Relaxed structures from a DFT study of these cases:
- an O vacancy near the interface of amorphous SiO2 on amorphous InGaZnO4
- an O vacancy with added 2 H near the interface of amorphous SiO2 on amorphous InGaZnO4

They can include metastable forms and reference structures, such as a clean host or a free molecule. Learned potentials proposed many of the starting structures, and made any amorphous part.

A periodic cell (Ga20H2In20O149Si35Zn20, charge +2), relaxed in r2SCAN:
246
Lattice="11 0 0 0 11 0 0 0 26.3236" pbc="T T T"
O 6.899 4.566 0.028
Si 9.328 10.109 0.122
O 4.755 10.31 0.086
O 7.636 9.991 0.207
O 6.737 1.914 0.434
O 9.786 0.577 0.456
Zn 0.473 5.818 0.544
O 1.563 7.509 0.523
Zn 8.86 2.174 0.578
O 4.659 3.776 0.592
Ga 6.287 0.178 0.741
O 2.187 2.532 0.744
O 2.108 10.443 0.842
In 5.408 5.826 0.924
O 9.573 6.064 0.987
O 6.638 7.504 1.152
O 10.018 9.075 1.201
In 8.631 7.597 1.879
Ga 0.924 8.766 1.883
Zn 3.032 3.898 1.98
O 9.08 3.287 2.144
In 1.931 1.039 2.208
O 1.097 4.77 2.166
O 6.057 10.807 2.512
O 4.319 5.434 2.697
Zn 4.633 9.4 2.686
Ga 10.723 3.649 2.824
O 2.747 8.482 2.83
O 10.999 7.543 3.119
O 6.002 2.862 3.181
O 0.748 10.267 3.183
O 0.48 2.057 3.321
Zn 7.872 2.547 3.402
O 3.526 10.962 3.376
O 3.157 2.574 3.49
Zn 3.687 7.015 3.746
O 8.156 8.54 3.665
Ga 5.567 4.532 3.793
Zn 0.854 5.957 3.814
Zn 7.468 10.31 3.81
O 7.026 5.648 3.918
In 5.072 1.219 4.042
Ga 2.278 9.834 4.146
O 8.561 0.892 4.157
O 5.143 8.254 4.287
O 10.404 4.598 4.459
In 10.644 0.623 4.599
In 9.952 8.205 4.805
O 2.42 6.158 4.945
Zn 6.855 7.423 4.855
Ga 2.566 2.191 5.199
O 6.272 10.907 5.302
In 8.434 4.955 5.363
O 1.705 0.574 5.466
O 4.797 4.579 5.478
O 7.336 3.181 5.569
O 2.591 9.035 5.73
O 10.089 9.982 5.781
O 8.604 6.952 5.875
O 4.248 1.837 5.958
Zn 5.108 9.348 5.96
O 10.14 1.945 6.205
Zn 10.915 3.738 6.205
O 0.183 7.106 6.169
In 7.958 1.21 6.27
Ga 3.18 4.989 6.261
O 1.914 3.549 6.368
Ga 1.914 7.522 6.512
Ga 5.72 3.531 6.749
O 6.242 7.981 6.968
O 9.518 4.772 7.296
In 2.079 10.515 7.295
O 3.001 6.362 7.455
Ga 9.979 6.648 7.526
O 4.272 10.153 7.549
O 6.235 1.862 7.56
Ga 4.631 0.966 7.693
O 6.668 4.908 7.699
Zn 9.966 9.906 7.715
O 7.952 10.699 7.866
O 4.121 3.929 7.964
Ga 7.488 8.862 7.982
Zn 10.541 1.747 8.13
O 1.627 8.646 8.226
Zn 5.625 6.539 8.266
O 9.197 8.183 8.277
O 0.339 0.02 8.421
O 2.872 1.282 8.373
O 8.678 2.211 8.427
Ga 2.508 3.106 8.472
Ga 8.047 3.974 8.593
O 0.675 3.236 8.929
O 0.302 6.189 8.872
Ga 7.162 1.194 9.225
In 2.258 6.97 9.399
O 4.403 7.535 9.455
O 5.278 0.591 9.639
Ga 10.773 4.681 9.741
O 6.814 8.874 9.716
In 4.785 9.529 9.695
O 6.789 3.071 9.877
Zn 5.051 3.963 9.886
O 8.926 4.904 9.958
Zn 0.929 9.597 9.955
O 3.25 3.094 10.324
H 0.813 2.076 10.439
O 6.113 5.744 10.503
In 3.16 1.08 10.735
O 3.248 5.702 10.72
O 10.2 10.007 10.739
O 2.923 10.056 10.715
O 8.039 0.596 10.85
O 0.952 1.303 11.021
O 1.361 7.995 11.136
In 8.296 9.3 11.051
Ga 10.065 0.764 11.235
Ga 7.817 5.699 11.265
Ga 4.713 6.671 11.289
O 0.484 4.824 11.454
O 9.701 2.547 11.575
Zn 2.391 4.272 11.593
O 8.728 7.228 11.744
In 7.633 2.595 11.783
O 4.776 8.422 12.031
O 5.593 2.518 12.285
In 0.205 6.806 12.383
O 7.563 4.532 12.67
In 2.718 8.899 12.668
O 3.281 1.329 12.898
Zn 10.656 3.631 12.869
O 4.533 5.735 13.126
O 7.557 9.544 13.066
O 10.098 0.127 13.218
Si 4.844 1.566 13.399
O 5.628 0.136 13.471
O 2.409 4.277 13.549
O 2.153 6.928 13.493
O 10.345 8.408 13.534
Ga 5.701 9.091 13.539
H 10.452 0.962 13.59
Zn 8.461 7.83 13.645
O 10.245 5.44 13.684
O 1.427 10.088 13.752
In 5.846 4.2 13.903
Si 3.114 5.715 13.979
Si 10.895 9.826 14.042
Zn 7.518 0.212 14.05
O 8.174 2.003 14.071
In 1.868 2.319 14.199
O 6.572 7.597 14.367
O 4.081 9.149 14.533
O 4.837 2.52 14.688
Si 9.404 2.571 14.955
Si 9.778 5.478 15.229
O 8.638 6.635 15.425
O 10.309 10.027 15.548
O 9.143 4.018 15.574
O 6.42 5.161 15.573
O 3.454 5.713 15.554
Si 6.961 6.637 15.632
O 9.915 1.543 16.073
Si 4.089 9.715 16.071
O 2.005 2.119 16.159
O 0.052 5.718 16.16
O 5.458 10.597 16.187
O 7.917 10.916 16.34
O 2.807 10.615 16.43
Si 9.548 0.026 16.561
O 6.618 7.369 17.019
O 4.398 3.772 17.089
Si 3.593 5.152 17.079
Si 6.521 0.231 17.215
Si 2.491 1.018 17.215
O 4.248 8.544 17.157
O 6.312 1.827 17.349
O 2.089 4.962 17.657
Si 0.58 5.539 17.677
Si 5.266 7.533 17.908
O 3.831 1.431 18.038
Si 4.984 2.568 17.968
O 4.438 6.159 18.022
O 9.943 10.771 18.079
O 1.331 0.799 18.311
O 0.568 7.029 18.307
O 10.577 4.562 18.488
O 6.516 10.546 18.671
Si 10.913 0.677 19.047
O 10.107 2.07 19.205
O 5.807 8.108 19.326
O 5.411 3.122 19.429
O 2.615 8.133 19.605
Si 10.351 3.568 19.751
Si 1.185 7.383 19.751
Si 5.906 9.643 19.886
O 4.37 10 20.27
O 3.141 3.949 20.419
O 1.403 6 20.539
O 0.131 10.988 20.472
O 0.195 8.364 20.565
O 0.67 3.498 20.665
Si 4.725 3.869 20.683
O 9.12 4.082 20.686
Si 3.349 8.887 20.848
O 5.223 5.404 20.857
Si 1.806 4.543 21.084
O 6.753 9.838 21.234
Si 0.602 9.726 21.359
O 4.07 7.732 21.747
O 2.196 9.679 21.661
O 4.997 3.045 22.042
Si 5.012 6.453 22.072
Si 8.844 3.973 22.28
O 6.492 6.979 22.409
O 7.568 3.038 22.557
O 1.954 4.7 22.679
O 10.867 9.807 22.772
Si 6.782 10.394 22.781
O 6.089 0.852 22.891
O 8.908 8.056 22.859
Si 6.133 2.45 23.02
O 10.191 3.441 22.997
O 8.557 5.425 23.003
O 8.364 10.626 23.098
Si 7.862 6.892 23.219
O 4.376 5.613 23.334
Si 9.45 9.484 23.433
O 6.116 9.381 23.83
Si 2.933 5.078 23.895
O 5.794 2.909 24.541
Si 10.586 3.454 24.572
O 2.353 6.362 24.721
O 0.755 2.373 24.84
O 2.989 3.723 24.803
O 7.574 6.922 24.829
O 9.691 9.429 25.022
O 2.835 9.108 25.085
O 3.001 0.939 25.154
O 10.912 4.949 25.164
O 9.143 3.187 25.31
Si 2.266 2.394 25.443
In 8.716 5.28 25.634
In 6.196 8.471 25.629
Si 2.757 7.591 25.703
Si 3.156 10.489 25.914
Si 5.965 3.233 26.114
O 4.312 7.295 26.178

A periodic cell (Ga20H2In20O149Si35Zn20, charge +4), relaxed in HSE06:
246
Lattice="11 0 0 0 11 0 0 0 26.3236" pbc="T T T"
O 6.885 4.566 0.001
Si 9.305 10.094 0.096
O 7.614 9.996 0.22
O 4.678 10.319 0.166
O 9.794 0.553 0.394
O 6.724 1.924 0.422
Zn 8.881 2.148 0.44
Zn 0.475 5.823 0.504
O 1.581 7.495 0.522
O 4.66 3.783 0.59
Ga 6.249 0.185 0.695
O 2.142 2.498 0.716
O 2.031 10.405 0.819
In 5.422 5.817 0.927
O 9.58 6.047 0.992
O 6.692 7.459 1.123
O 10.017 9.085 1.178
In 8.665 7.609 1.843
Ga 0.928 8.8 1.83
Zn 3.029 3.884 1.917
O 9.166 3.24 2.033
In 1.886 1.023 2.163
O 1.109 4.775 2.153
O 6.025 10.884 2.482
Zn 4.569 9.475 2.589
O 4.322 5.464 2.695
Ga 10.75 3.652 2.799
O 2.708 8.524 2.812
O 10.986 7.571 3.081
Zn 7.875 2.505 3.162
O 0.713 10.308 3.169
O 6.047 2.92 3.269
O 0.554 2.104 3.386
O 3.205 2.586 3.424
O 3.472 10.997 3.351
O 8.161 8.593 3.61
Zn 3.674 7.066 3.696
Zn 7.442 10.365 3.743
Ga 5.525 4.576 3.823
Zn 0.838 5.98 3.766
O 6.983 5.685 3.92
In 5.016 1.273 3.966
O 8.549 0.952 4.107
Ga 2.238 9.86 4.124
O 5.124 8.331 4.213
O 10.363 4.596 4.429
In 10.625 0.663 4.582
Zn 6.846 7.496 4.734
In 9.956 8.249 4.738
O 2.389 6.242 4.928
Ga 2.482 2.231 5.088
O 6.245 0.009 5.239
In 8.438 5.002 5.257
O 1.679 0.605 5.475
O 4.734 4.636 5.517
O 7.307 3.308 5.744
O 2.565 9.092 5.716
O 10.099 10.005 5.721
O 8.613 6.998 5.821
O 4.188 1.928 5.896
Zn 5.111 9.451 5.865
O 0.191 7.182 6.135
In 7.906 1.282 6.185
O 10.077 1.916 6.224
O 1.826 3.61 6.167
Zn 10.846 3.711 6.219
Ga 3.056 4.99 6.191
Ga 1.931 7.563 6.476
Ga 5.642 3.525 6.713
O 6.208 8.068 6.894
O 9.404 4.854 7.268
In 2.014 10.532 7.28
O 3.141 6.418 7.39
Ga 9.935 6.728 7.422
Ga 4.508 1.005 7.545
O 6.124 1.847 7.527
O 4.257 10.179 7.506
Zn 9.901 9.967 7.613
O 6.385 4.928 7.84
Zn 5.2 6.691 7.848
O 7.899 10.718 7.776
Ga 7.459 8.864 7.968
O 3.91 3.863 8.117
Zn 10.434 1.714 8.192
O 1.672 8.662 8.225
O 9.184 8.237 8.253
O 2.831 1.255 8.385
O 8.584 2.251 8.375
Ga 7.983 4.021 8.454
O 0.282 10.989 8.479
Ga 2.359 3.028 8.684
O 0.524 3.327 8.709
O 0.316 6.255 8.753
Ga 7.098 1.18 9.078
In 2.229 6.999 9.389
Zn 5.222 4.357 9.534
O 4.369 7.542 9.477
O 5.228 0.554 9.636
Ga 10.729 4.768 9.586
In 4.791 9.511 9.609
O 6.857 8.924 9.719
O 6.688 3.097 9.784
O 8.889 4.826 9.903
Zn 0.913 9.698 9.985
O 2.536 2.818 10.581
O 3.256 5.637 10.64
O 7.8 0.602 10.711
In 3.53 1.067 10.711
O 6.146 5.773 10.698
O 2.873 10.116 10.752
In 8.368 9.588 10.961
O 10.369 10.283 11.122
Ga 7.9 5.768 11.193
O 1.333 8.052 11.155
Ga 4.683 6.67 11.298
O 0.295 4.979 11.362
In 7.66 2.547 11.498
Zn 2.187 4.412 11.607
O 8.933 7.203 11.72
H 1.413 2.097 11.81
O 9.638 2.355 11.958
O 4.757 8.412 12.045
Ga 10.492 0.776 12.16
In 0.123 6.909 12.39
O 5.834 2.471 12.451
O 1.1 1.639 12.615
Zn 9.977 4.065 12.598
O 7.827 4.463 12.554
In 2.735 8.901 12.625
O 3.651 0.993 12.826
O 7.583 9.453 12.915
O 4.523 5.672 13.124
O 2.189 6.936 13.437
Si 5.09 1.422 13.464
Ga 5.758 9.076 13.512
O 2.342 4.298 13.562
Zn 8.451 7.797 13.564
O 5.915 0.073 13.718
In 5.95 4.195 13.74
O 9.894 0.017 13.77
O 10.324 5.474 13.799
O 10.333 8.34 13.81
Zn 7.858 0.116 13.983
Si 3.106 5.71 13.985
O 1.335 9.943 14.133
In 2.523 2.322 14.185
O 6.612 7.576 14.357
Si 10.706 9.759 14.435
O 7.89 2.026 14.507
O 4.094 9.176 14.493
O 4.659 2.494 14.609
H 1.858 10.197 14.945
Si 9.828 5.494 15.325
O 6.476 5.08 15.441
O 8.629 6.572 15.482
Si 8.883 2.486 15.604
O 3.42 5.723 15.563
Si 6.967 6.578 15.61
O 9.29 3.983 15.691
O 1.778 1.882 15.958
O 10.32 9.892 15.996
Si 4.084 9.63 16.069
O 0.074 5.791 16.242
O 2.724 10.505 16.306
O 5.377 10.549 16.312
O 9.709 1.469 16.466
O 7.86 10.748 16.599
Si 9.447 10.886 16.927
O 4.32 3.74 17.019
O 6.556 7.261 16.993
Si 2.357 0.928 17.112
Si 3.552 5.148 17.088
O 4.182 8.427 17.108
Si 6.438 0.187 17.327
O 6.236 1.802 17.33
O 2.067 4.966 17.693
Si 0.569 5.561 17.76
O 3.707 1.396 17.872
Si 4.871 2.53 17.92
Si 5.234 7.48 17.91
O 4.429 6.098 18.051
O 1.22 0.68 18.204
O 0.525 7.038 18.394
O 9.841 10.687 18.447
O 10.564 4.544 18.505
O 6.382 10.628 18.817
Si 10.942 0.654 19.189
O 10.164 2.058 19.273
O 5.783 8.125 19.281
O 5.246 3.057 19.389
O 2.567 8.116 19.676
Si 10.358 3.57 19.79
Si 1.115 7.421 19.838
Si 5.844 9.614 19.964
O 4.316 9.933 20.374
O 3.119 4.089 20.467
O 0.379 0.087 20.608
O 0.153 8.465 20.596
O 0.677 3.53 20.691
Si 4.689 3.842 20.688
O 9.086 4.059 20.663
O 1.282 6.051 20.656
O 5.329 5.319 20.879
Si 3.326 8.796 20.944
Si 1.765 4.602 21.151
O 6.714 9.763 21.293
Si 0.649 9.747 21.468
O 4.072 7.605 21.747
O 2.21 9.54 21.837
O 4.951 2.966 22.009
Si 5.045 6.362 22.088
Si 8.808 3.953 22.257
O 6.482 6.964 22.45
O 7.522 3.034 22.53
O 1.912 4.701 22.742
O 8.908 8.046 22.816
O 10.846 9.848 22.834
Si 6.753 10.371 22.816
O 6.072 0.829 22.898
O 10.168 3.423 22.947
Si 6.101 2.425 23.003
O 8.556 5.411 22.956
O 8.335 10.604 23.11
Si 7.885 6.871 23.196
O 4.387 5.516 23.328
Si 9.42 9.464 23.431
Si 2.946 5.028 23.921
O 6.083 9.396 23.893
O 5.771 2.894 24.524
Si 10.571 3.469 24.514
O 0.718 2.373 24.808
O 2.988 3.66 24.802
O 2.412 6.307 24.774
O 7.628 6.905 24.81
O 9.617 9.358 25.02
O 2.938 0.892 25.139
O 10.89 4.95 25.133
O 2.839 9.072 25.085
O 9.114 3.215 25.231
Si 2.221 2.352 25.415
In 8.718 5.276 25.645
In 6.251 8.415 25.623
Si 2.787 7.566 25.719
Si 3.109 10.457 25.91
Si 5.951 3.238 26.087
O 4.342 7.3 26.207

A periodic cell (Ga20H2In20O149Si35Zn20, charge +4), relaxed in HSE06:
246
Lattice="11 0 0 0 11 0 0 0 26.3236" pbc="T T T"
Si 9.299 10.086 0.1
O 7.608 9.988 0.218
O 4.681 10.313 0.152
O 9.787 0.544 0.407
O 6.722 1.915 0.419
Zn 8.876 2.141 0.443
Zn 0.465 5.823 0.504
O 1.573 7.494 0.517
O 4.654 3.769 0.584
Ga 6.247 0.178 0.7
O 2.133 2.496 0.718
O 2.034 10.402 0.821
In 5.41 5.812 0.903
O 9.568 6.046 0.99
O 6.672 7.458 1.117
O 10.007 9.072 1.181
In 8.642 7.601 1.842
Ga 0.923 8.791 1.831
Zn 3.03 3.879 1.917
O 9.166 3.234 2.036
O 1.109 4.773 2.148
In 1.884 1.019 2.166
O 6.024 10.867 2.487
Zn 4.574 9.456 2.604
O 4.331 5.456 2.68
Ga 10.752 3.648 2.792
O 2.713 8.506 2.815
O 10.999 7.564 3.087
Zn 7.88 2.499 3.174
O 6.048 2.903 3.249
O 0.712 10.298 3.168
O 3.471 10.989 3.345
O 0.549 2.101 3.394
O 3.189 2.584 3.427
O 8.159 8.582 3.616
Zn 3.679 7.042 3.7
Ga 5.55 4.569 3.794
Zn 0.854 5.975 3.767
Zn 7.44 10.354 3.758
O 7.011 5.678 3.902
In 5.016 1.264 3.965
O 8.548 0.945 4.118
Ga 2.241 9.848 4.116
O 5.127 8.309 4.221
O 10.377 4.594 4.425
In 10.622 0.655 4.588
Zn 6.85 7.478 4.746
In 9.958 8.244 4.737
O 2.405 6.203 4.941
Ga 2.473 2.221 5.091
In 8.449 4.997 5.266
O 6.241 10.996 5.251
O 1.664 0.597 5.474
O 4.766 4.625 5.476
O 7.326 3.301 5.726
O 2.57 9.087 5.713
O 10.074 10.003 5.721
O 8.624 6.986 5.829
O 4.168 1.879 5.87
Zn 5.11 9.422 5.874
O 0.2 7.186 6.132
In 7.91 1.28 6.194
O 10.088 1.918 6.236
Zn 10.852 3.71 6.187
Ga 3.117 4.978 6.232
O 1.844 3.583 6.25
Ga 1.947 7.545 6.452
Ga 5.679 3.573 6.725
O 6.221 8.057 6.903
O 9.445 4.839 7.281
In 2.021 10.534 7.276
O 3.144 6.444 7.399
Ga 9.948 6.725 7.422
Ga 4.536 0.983 7.499
O 6.128 1.866 7.519
O 4.255 10.168 7.51
Zn 9.917 9.974 7.619
O 6.438 4.95 7.834
O 7.9 10.728 7.789
O 3.966 3.94 7.933
Zn 5.265 6.656 7.912
Ga 7.471 8.867 7.966
Zn 10.453 1.745 8.207
O 9.196 8.242 8.247
O 1.653 8.687 8.233
O 2.858 1.276 8.366
O 8.594 2.262 8.397
O 0.291 0.012 8.473
Ga 2.427 3.075 8.523
Ga 7.976 4.027 8.476
O 0.606 3.284 8.846
O 0.317 6.252 8.755
Ga 7.1 1.181 9.085
In 2.22 7.035 9.377
O 4.385 7.56 9.473
O 5.25 0.545 9.633
Ga 10.742 4.762 9.588
In 4.805 9.522 9.624
Zn 5.065 4.181 9.656
O 6.868 8.915 9.72
O 6.673 3.088 9.788
O 8.898 4.812 9.923
Zn 0.905 9.726 9.979
O 3.146 3.103 10.356
In 3.518 1.136 10.647
O 7.818 0.614 10.726
O 6.104 5.718 10.695
O 3.168 5.754 10.709
O 2.844 10.191 10.785
In 8.366 9.585 10.963
O 10.353 10.285 11.107
Ga 7.868 5.769 11.174
O 1.314 8.091 11.162
Ga 4.676 6.682 11.276
O 0.315 4.963 11.364
In 7.678 2.558 11.499
Zn 2.189 4.323 11.522
O 8.911 7.198 11.705
O 9.66 2.371 12.007
O 4.751 8.427 12.027
Ga 10.472 0.777 12.144
In 0.132 6.906 12.379
O 5.846 2.494 12.451
H 1.767 0.727 12.639
O 1.148 1.464 12.622
Zn 9.971 4.099 12.592
O 7.829 4.475 12.55
In 2.73 8.874 12.614
O 3.623 1.076 12.798
O 7.56 9.453 12.91
O 4.518 5.683 13.123
Si 5.077 1.449 13.443
O 2.319 4.309 13.5
O 2.17 6.948 13.451
Zn 8.437 7.794 13.548
Ga 5.745 9.081 13.5
O 5.878 0.084 13.685
In 5.958 4.22 13.727
O 9.849 0.001 13.752
O 10.319 5.498 13.798
O 10.318 8.335 13.797
Zn 7.826 0.122 13.969
Si 3.091 5.711 13.957
O 1.313 9.95 14.114
In 2.549 2.416 14.244
O 6.598 7.576 14.347
Si 10.679 9.759 14.418
O 7.862 2.028 14.507
O 4.078 9.181 14.479
O 4.668 2.509 14.61
H 1.831 10.203 14.93
Si 9.816 5.503 15.322
O 6.461 5.088 15.444
O 3.384 5.676 15.54
O 8.615 6.577 15.484
Si 8.87 2.488 15.589
Si 6.954 6.587 15.607
O 9.281 3.985 15.667
O 1.77 1.908 15.979
O 10.313 9.896 15.985
Si 4.068 9.638 16.054
O 0.059 5.79 16.244
O 2.712 10.52 16.289
O 5.367 10.55 16.294
O 9.698 1.472 16.451
O 7.849 10.748 16.585
Si 9.437 10.889 16.912
O 4.3 3.728 17.02
O 6.538 7.279 16.983
Si 2.348 0.931 17.118
Si 3.532 5.137 17.076
O 4.159 8.435 17.095
Si 6.428 0.184 17.315
O 6.224 1.798 17.327
O 2.051 4.959 17.692
Si 0.555 5.559 17.762
O 3.7 1.386 17.88
Si 4.862 2.524 17.923
Si 5.211 7.485 17.896
O 4.411 6.099 18.023
O 1.208 0.674 18.203
O 0.519 7.037 18.393
O 9.826 10.69 18.434
O 10.548 4.544 18.506
O 6.369 10.618 18.802
Si 10.925 0.651 19.184
O 10.15 2.057 19.267
O 5.756 8.121 19.273
O 5.243 3.057 19.387
O 2.562 8.115 19.676
Si 10.344 3.568 19.789
Si 1.112 7.417 19.838
Si 5.832 9.61 19.955
O 4.308 9.937 20.373
O 3.108 4.072 20.46
O 0.358 0.08 20.602
O 1.282 6.044 20.65
O 0.147 8.457 20.597
O 0.665 3.525 20.688
Si 4.679 3.84 20.685
O 9.075 4.057 20.666
O 5.307 5.323 20.872
Si 3.319 8.799 20.944
Si 1.757 4.593 21.146
O 6.711 9.756 21.278
Si 0.638 9.744 21.465
O 4.065 7.611 21.75
O 2.2 9.546 21.832
O 4.946 2.967 22.007
Si 5.034 6.363 22.085
Si 8.801 3.95 22.261
O 6.476 6.955 22.442
O 7.516 3.029 22.532
O 1.906 4.692 22.736
O 8.901 8.041 22.819
O 10.838 9.844 22.833
Si 6.747 10.364 22.803
O 6.065 0.822 22.878
O 10.161 3.419 22.948
Si 6.094 2.417 22.998
O 8.549 5.406 22.963
O 8.327 10.599 23.104
Si 7.875 6.867 23.197
O 4.377 5.516 23.326
Si 9.413 9.46 23.432
Si 2.935 5.028 23.917
O 6.076 9.387 23.878
O 5.761 2.876 24.521
Si 10.565 3.464 24.516
O 0.714 2.37 24.808
O 2.978 3.664 24.805
O 2.396 6.311 24.76
O 7.614 6.904 24.81
O 9.613 9.359 25.02
O 2.936 0.893 25.142
O 10.883 4.946 25.133
O 2.83 9.075 25.08
O 9.11 3.208 25.234
Si 2.216 2.352 25.417
In 8.711 5.272 25.64
In 6.235 8.42 25.618
Si 2.775 7.567 25.709
Si 3.108 10.457 25.909
Si 5.946 3.225 26.083
O 4.33 7.295 26.19
O 6.876 4.558 26.312

A periodic cell (Ga20H2In20O149Si35Zn20, charge +2), relaxed in HSE06:
246
Lattice="11 0 0 0 11 0 0 0 26.3236" pbc="T T T"
O 6.865 4.565 0.031
Si 9.293 10.099 0.093
O 4.7 10.332 0.114
O 7.601 9.994 0.189
O 9.752 0.565 0.412
O 6.698 1.919 0.434
Zn 8.843 2.168 0.549
O 1.56 7.5 0.544
O 4.626 3.786 0.578
Zn 0.431 5.828 0.578
Ga 6.254 0.177 0.727
O 2.115 2.509 0.727
O 2.054 10.428 0.822
In 5.407 5.831 0.927
O 9.531 6.062 1.026
O 6.677 7.478 1.137
O 9.991 9.075 1.17
Zn 3.019 3.896 1.93
In 8.643 7.629 1.917
Ga 0.928 8.79 1.89
In 1.874 1.025 2.188
O 9.135 3.191 2.171
O 1.074 4.766 2.2
O 6.055 10.838 2.506
O 4.354 5.454 2.694
Zn 4.585 9.442 2.685
Ga 10.732 3.639 2.891
O 2.688 8.513 2.863
O 10.959 7.55 3.103
O 0.729 10.325 3.146
O 6.067 2.907 3.234
O 3.484 10.986 3.329
Zn 7.903 2.469 3.404
O 3.197 2.582 3.399
O 0.552 2.094 3.465
Zn 3.672 7.038 3.726
O 8.176 8.585 3.717
Ga 5.58 4.57 3.819
In 5.025 1.266 3.946
Zn 0.822 5.968 3.851
Zn 7.379 10.332 3.908
O 7.052 5.669 3.978
O 5.146 8.271 4.226
Ga 2.229 9.896 4.174
O 8.561 0.861 4.272
O 10.356 4.583 4.511
In 10.644 0.64 4.692
In 9.974 8.209 4.814
O 2.415 6.201 4.938
Zn 6.839 7.448 4.862
Ga 2.514 2.264 5.081
O 6.101 10.978 5.297
O 1.784 0.602 5.431
In 8.428 4.989 5.404
O 4.789 4.667 5.482
O 7.288 3.225 5.716
O 2.7 9.064 5.727
O 4.258 1.989 5.844
O 10.714 9.843 5.751
O 8.634 7.008 5.944
Zn 5.008 9.335 5.931
O 1.873 3.59 6.239
O 0.204 7.062 6.155
O 10.094 1.914 6.321
Zn 10.88 3.699 6.304
Ga 3.148 5.013 6.266
In 7.896 1.3 6.382
Ga 1.922 7.564 6.484
Ga 5.644 3.564 6.754
O 6.231 7.981 6.904
O 8.275 10.462 7.217
O 9.433 4.798 7.33
In 2.023 10.526 7.262
Ga 4.532 0.998 7.416
O 3.014 6.416 7.439
Ga 10.003 6.67 7.534
Zn 10.108 9.848 7.6
O 4.317 10.196 7.59
O 6.098 1.857 7.733
O 6.551 4.922 7.778
Ga 7.549 8.894 7.786
O 3.979 3.917 7.881
O 2.864 1.257 8.234
O 1.613 8.666 8.198
Zn 10.37 1.689 8.301
Zn 5.686 6.672 8.314
Ga 2.415 3.015 8.437
O 9.215 8.181 8.394
O 0.353 0.039 8.465
O 8.471 2.186 8.525
Ga 7.986 4.015 8.587
O 0.592 3.255 8.747
O 0.343 6.19 8.815
In 2.301 6.98 9.366
O 4.379 7.704 9.46
O 6.919 9.302 9.486
Ga 6.818 1.498 9.587
Zn 4.865 4.101 9.717
Ga 10.832 4.673 9.685
In 4.812 9.672 9.697
O 5.157 0.684 10.016
O 6.649 3.352 10.006
O 8.984 4.79 9.984
Zn 1.003 9.657 9.964
O 3.138 3.036 10.251
O 6.402 6.309 10.386
O 3.601 5.58 10.481
In 8.558 9.244 10.718
O 2.861 10.141 10.783
O 10.338 10.288 10.816
In 3.24 1.136 10.937
O 7.868 0.907 11.061
Ga 7.996 5.891 11.138
O 1.449 7.986 11.098
Ga 4.829 6.801 11.203
O 0.66 5.008 11.293
Zn 2.531 4.346 11.518
O 10.02 2.626 11.626
O 9.108 7.282 11.584
Ga 10.574 0.876 11.733
In 7.957 2.909 11.792
O 4.774 8.477 12.041
O 1.325 1.441 12.083
In 0.211 6.857 12.346
O 5.825 2.646 12.49
O 7.632 4.817 12.577
O 7.58 9.358 12.584
In 2.736 8.888 12.675
Zn 0.132 3.772 12.788
Zn 7.968 0.254 13.027
O 3.775 1.116 13.032
O 4.455 5.696 13.044
O 9.998 0.092 13.377
O 2.252 4.267 13.428
Si 5.277 1.497 13.499
O 2.157 6.952 13.466
Zn 8.526 7.901 13.518
Ga 5.816 9.189 13.461
O 6.079 0.113 13.614
O 10.416 8.39 13.627
In 5.942 4.376 13.746
O 10.358 5.397 13.653
O 8.221 2.097 13.899
Si 3.02 5.642 13.909
O 1.371 10.121 13.861
In 1.957 1.192 14.026
Si 10.775 9.865 14.144
H 10.73 2.616 14.243
O 6.683 7.79 14.4
O 4.108 9.302 14.441
O 5.244 2.444 14.846
Si 9.362 2.502 14.946
Si 9.788 5.416 15.165
O 8.664 6.6 15.307
O 9.104 3.989 15.502
O 6.351 5.29 15.456
O 3.389 5.621 15.48
Si 7.022 6.714 15.588
H 5.652 2.203 15.7
O 10.243 9.978 15.674
O 2.033 1.884 15.867
Si 4.07 9.677 16.035
O 9.678 1.494 16.148
O 0.01 5.664 16.159
O 5.337 10.645 16.269
O 2.733 10.473 16.471
O 7.827 10.776 16.6
Si 9.426 10.971 16.66
Si 3.549 5.138 17.021
O 6.691 7.334 17.032
O 4.275 8.417 16.992
Si 2.41 0.943 17.126
O 4.323 3.73 17.065
Si 6.435 0.207 17.293
O 6.174 1.832 17.31
O 2.065 4.985 17.65
Si 0.532 5.502 17.669
Si 5.29 7.487 17.843
O 4.461 6.112 17.942
O 3.696 1.418 17.992
Si 4.848 2.544 18.001
O 1.206 0.904 18.17
O 9.913 10.724 18.163
O 0.464 6.982 18.313
O 10.571 4.492 18.486
O 6.312 10.657 18.793
Si 10.884 0.674 19.047
O 10.048 2.033 19.275
O 5.737 8.132 19.26
O 5.274 3.063 19.455
O 2.506 8.073 19.613
Si 10.313 3.539 19.769
Si 1.057 7.362 19.755
Si 5.777 9.628 19.921
O 4.238 9.925 20.317
O 0.279 0.003 20.442
O 3.08 4.033 20.476
O 0.081 8.383 20.531
O 1.244 6.001 20.589
O 0.626 3.48 20.695
Si 4.654 3.848 20.72
O 9.072 4.069 20.675
O 5.256 5.342 20.879
Si 3.25 8.782 20.872
Si 1.714 4.565 21.128
O 6.624 9.787 21.27
Si 0.554 9.706 21.35
O 4.006 7.624 21.72
O 2.115 9.525 21.743
O 4.919 2.998 22.057
Si 4.981 6.391 22.082
Si 8.779 3.959 22.264
O 6.425 6.973 22.448
O 7.502 3.022 22.531
O 1.865 4.722 22.72
O 10.763 9.851 22.723
O 8.852 8.046 22.834
Si 6.689 10.369 22.801
O 6.02 0.835 22.911
Si 6.078 2.43 23.023
O 10.121 3.44 22.996
O 8.496 5.416 22.955
O 8.271 10.602 23.09
Si 7.824 6.873 23.205
O 4.327 5.547 23.325
Si 9.375 9.479 23.407
Si 2.887 5.051 23.912
O 6.038 9.377 23.872
O 5.766 2.907 24.541
Si 10.53 3.476 24.564
O 0.687 2.382 24.828
O 2.937 3.684 24.796
O 2.361 6.334 24.766
O 7.569 6.903 24.818
O 9.634 9.416 24.991
O 2.926 0.915 25.138
O 2.821 9.085 25.093
O 10.857 4.962 25.172
O 9.092 3.219 25.311
Si 2.194 2.366 25.428
In 6.208 8.446 25.639
In 8.687 5.298 25.673
Si 2.753 7.579 25.727
Si 3.114 10.476 25.911
Si 5.932 3.235 26.111
O 4.311 7.299 26.204
